Relaxed structures: P63/mmc Ru(0001) on I4/mmm Ba4As2O(110)

10 cells of Ru(0001) on 1 of Ba4As2O(110), with [5-4-10] along [1-10]; the film is strained by +3.3% and −3.9% in the plane and +0.4% along its normal. The learned potential PET-MAD placed the film on the substrate, for up to three pairs of terminations. DFT then relaxed up to 6 Å on each side of the interface, with the rest of the substrate held and the rest of the film rigid, and the same atoms of each slab alone.

The interface (As14Ba28O7Ru60), relaxed in r2SCAN+rVV10:
109
Lattice="7.2635 0 0 -3.6318 8.6211 0 0 0 51.2" pbc="T T F"
Ba 1.386 8.48 6.58
O 3.336 8.258 7.983
Ba 3.738 5.648 8.328
As 3.864 2.342 8.369
Ba 0.071 3.027 8.39
As 0.127 6.152 8.386
Ba -1.674 8.591 9.596
Ba 1.99 8.596 10.133
As 0.088 2.339 11.746
O -0.049 8.448 11.679
Ba 3.587 3.022 11.768
Ba -0.054 5.652 11.807
As 3.692 6.251 11.803
Ba 1.816 0 13.536
Ba 5.448 0 13.536
O 0 0 15.352
As 3.632 2.341 15.352
Ba 0 3.02 15.352
Ba 3.632 5.601 15.352
As 0 6.28 15.352
Ba 1.816 0 17.168
Ba 5.448 0 17.168
O 3.632 0 18.984
As 0 2.341 18.984
Ba 3.632 3.02 18.984
Ba 0 5.601 18.984
As 3.632 6.28 18.984
Ba 1.816 0 20.8
Ba 5.448 0 20.8
O 0 0 22.616
As 3.632 2.341 22.616
Ba 0 3.02 22.616
Ba 3.632 5.601 22.616
As 0 6.28 22.616
Ba 1.816 0 24.431
Ba 5.448 0 24.431
Ba -0.053 5.618 25.981
As 0.114 2.318 26.068
As 3.608 6.341 26.112
Ba 3.423 3.208 26.359
O -0.064 8.178 26.405
Ba 5.578 0.365 27.851
Ba -1.947 8.461 28.177
As 3.539 2.3 29.566
O 6.962 0.021 29.928
Ba 0.525 2.2 30.961
Ba 3.937 5.17 31.021
Ba 1.169 8.457 31.281
As -0.112 5.467 32.107
Ru -0.815 4.041 34.029
Ru 1.446 5.837 34.014
Ru -1.171 6.706 34.022
Ru 2.084 0.643 34.102
Ru -0.456 1.477 34.112
Ru 4.309 2.387 34.072
Ru 1.804 3.221 34.109
Ru 3.882 4.945 34.137
Ru 3.585 7.545 34.087
Ru 1.029 8.443 34.179
Ru 2.767 2.059 36.145
Ru 0.214 2.923 36.144
Ru -0.155 5.508 36.138
Ru 0.578 0.335 36.158
Ru 5.307 1.216 36.183
Ru 4.935 3.786 36.158
Ru 2.389 4.652 36.164
Ru -2.676 6.377 36.158
Ru 2.051 7.232 36.167
Ru -0.525 8.084 36.167
Ru 2.128 0.631 38.284
Ru -0.406 1.5 38.285
Ru 4.303 2.362 38.288
Ru 1.762 3.212 38.29
Ru -0.774 4.086 38.274
Ru 3.942 4.947 38.288
Ru 1.387 5.799 38.276
Ru -1.14 6.659 38.281
Ru 3.583 7.527 38.282
Ru 1.038 8.389 38.291
Ru 0.581 0.33 40.426
Ru 5.302 1.192 40.426
Ru 2.76 2.055 40.426
Ru 0.218 2.917 40.426
Ru 4.939 3.779 40.426
Ru 2.397 4.641 40.426
Ru -0.145 5.503 40.426
Ru 4.576 6.365 40.426
Ru 2.034 7.227 40.426
Ru -0.508 8.089 40.426
Ru 2.129 0.634 42.578
Ru -0.413 1.496 42.578
Ru 4.308 2.358 42.578
Ru 1.766 3.22 42.578
Ru -0.776 4.082 42.578
Ru 3.945 4.944 42.578
Ru 1.403 5.807 42.578
Ru -1.139 6.669 42.578
Ru 3.582 7.531 42.578
Ru 1.04 8.393 42.578
Ru 0.601 0.331 44.643
Ru 5.322 1.193 44.643
Ru 2.78 2.055 44.643
Ru 0.238 2.917 44.643
Ru 4.959 3.779 44.643
Ru 2.417 4.641 44.643
Ru -0.125 5.504 44.643
Ru -2.667 6.366 44.643
Ru 2.054 7.228 44.643
Ru -0.488 8.09 44.643

The strained slab of P63/mmc Ru(0001) alone (Ru60), relaxed in r2SCAN+rVV10:
60
Lattice="7.2635 0 0 -3.6318 8.6211 0 0 0 24" pbc="T T F"
Ru 2.121 0.643 6.749
Ru -0.422 1.504 6.749
Ru 4.3 2.367 6.749
Ru 1.757 3.229 6.749
Ru -0.784 4.091 6.749
Ru 3.936 4.953 6.749
Ru 1.395 5.815 6.749
Ru -1.148 6.677 6.749
Ru 3.574 7.539 6.749
Ru 1.031 8.401 6.749
Ru 0.586 0.341 8.79
Ru 5.307 1.203 8.79
Ru 2.765 2.066 8.79
Ru 0.223 2.928 8.79
Ru 4.944 3.79 8.79
Ru 2.402 4.652 8.79
Ru -0.14 5.514 8.79
Ru -2.683 6.376 8.79
Ru 2.039 7.238 8.79
Ru -0.503 8.1 8.79
Ru 2.133 0.634 10.925
Ru -0.41 1.496 10.925
Ru 4.312 2.358 10.925
Ru 1.769 3.22 10.925
Ru -0.773 4.082 10.925
Ru 3.948 4.944 10.925
Ru 1.406 5.806 10.925
Ru -1.136 6.668 10.925
Ru 3.585 7.531 10.925
Ru 1.043 8.393 10.925
Ru 0.589 0.334 13.062
Ru 5.311 1.196 13.062
Ru 2.768 2.059 13.062
Ru 0.226 2.921 13.062
Ru 4.948 3.783 13.062
Ru 2.405 4.645 13.062
Ru -0.137 5.507 13.062
Ru -2.679 6.369 13.062
Ru 2.042 7.231 13.062
Ru -0.5 8.093 13.062
Ru 2.138 0.638 15.214
Ru -0.405 1.5 15.214
Ru 4.317 2.362 15.214
Ru 1.775 3.224 15.214
Ru -0.768 4.087 15.214
Ru 3.954 4.949 15.214
Ru 1.411 5.811 15.214
Ru -1.131 6.673 15.214
Ru 3.59 7.535 15.214
Ru 1.048 8.397 15.214
Ru 0.61 0.335 17.278
Ru 5.331 1.197 17.278
Ru 2.789 2.059 17.278
Ru 0.246 2.921 17.278
Ru 4.968 3.784 17.278
Ru 2.425 4.646 17.278
Ru -0.117 5.508 17.278
Ru -2.659 6.37 17.278
Ru 2.062 7.232 17.278
Ru -0.48 8.094 17.278
